Relaxed structures from a DFT study of a 7-layer stack of MoSe2 in AbA BcB CaC AbA BcB CaC AbA stacking; sites lettered from the bottom, anions in capitals

They can include metastable forms, forms that only their symmetry keeps from distorting, and reference structures, such as a clean host or a free molecule. Many lattices were held, and may come from another functional.

A free-standing sheet (7 Mo and 14 Se atoms), relaxed in r2SCAN+rVV10:
21
Lattice="2.8598 -1.6511 0 2.8598 1.6511 0 0 0 57" pbc="T T F"
Se 0 0 7.137
Mo 1.907 0 8.798
Se 0 0 10.46
Se 1.907 0 13.713
Mo 3.813 0 15.373
Se 1.907 0 17.035
Se 3.813 0 20.278
Mo 0 0 21.938
Se 3.813 0 23.6
Se 0 0 26.84
Mo 1.907 0 28.5
Se 0 0 30.162
Se 1.907 0 33.401
Mo 3.813 0 35.061
Se 1.907 0 36.723
Se 3.813 0 39.966
Mo 0 0 41.626
Se 3.813 0 43.288
Se 0 0 46.539
Mo 1.907 0 48.2
Se 0 0 49.861

A free-standing sheet (7 Mo and 14 Se atoms), relaxed in rev-vdW-DF2:
21
Lattice="2.8525 -1.6469 0 2.8525 1.6469 0 0 0 57" pbc="T T F"
Se 0 0 7.283
Mo 1.902 0 8.961
Se 0 0 10.642
Se 1.902 0 13.794
Mo 3.803 0 15.472
Se 1.902 0 17.154
Se 3.803 0 20.306
Mo 0 0 21.985
Se 3.803 0 23.666
Se 0 0 26.82
Mo 1.902 0 28.499
Se 0 0 30.18
Se 1.902 0 33.335
Mo 3.803 0 35.013
Se 1.902 0 36.695
Se 3.803 0 39.847
Mo 0 0 41.526
Se 3.803 0 43.207
Se 0 0 46.359
Mo 1.902 0 48.038
Se 0 0 49.717

A free-standing sheet (7 Mo and 14 Se atoms), relaxed in optB86b-vdW:
21
Lattice="2.8502 -1.6456 0 2.8502 1.6456 0 0 0 57" pbc="T T F"
Se 0 0 7.242
Mo 1.9 0 8.92
Se 0 0 10.601
Se 1.9 0 13.766
Mo 3.8 0 15.445
Se 1.9 0 17.127
Se 3.8 0 20.293
Mo 0 0 21.972
Se 3.8 0 23.654
Se 0 0 26.82
Mo 1.9 0 28.499
Se 0 0 30.181
Se 1.9 0 33.347
Mo 3.8 0 35.026
Se 1.9 0 36.708
Se 3.8 0 39.874
Mo 0 0 41.553
Se 3.8 0 43.235
Se 0 0 46.4
Mo 1.9 0 48.08
Se 0 0 49.759

A free-standing sheet (7 Mo and 14 Se atoms), relaxed in LDA:
21
Lattice="2.8095 -1.6221 0 2.8095 1.6221 0 0 0 57" pbc="T T F"
Se 0 0 7.728
Mo 1.873 0 9.389
Se 0 0 11.054
Se 1.873 0 14.094
Mo 3.746 0 15.756
Se 1.873 0 17.422
Se 3.746 0 20.465
Mo 0 0 22.128
Se 3.746 0 23.793
Se 0 0 26.837
Mo 1.873 0 28.499
Se 0 0 30.165
Se 1.873 0 33.208
Mo 3.746 0 34.87
Se 1.873 0 36.536
Se 3.746 0 39.578
Mo 0 0 41.241
Se 3.746 0 42.906
Se 0 0 45.947
Mo 1.873 0 47.611
Se 0 0 49.273
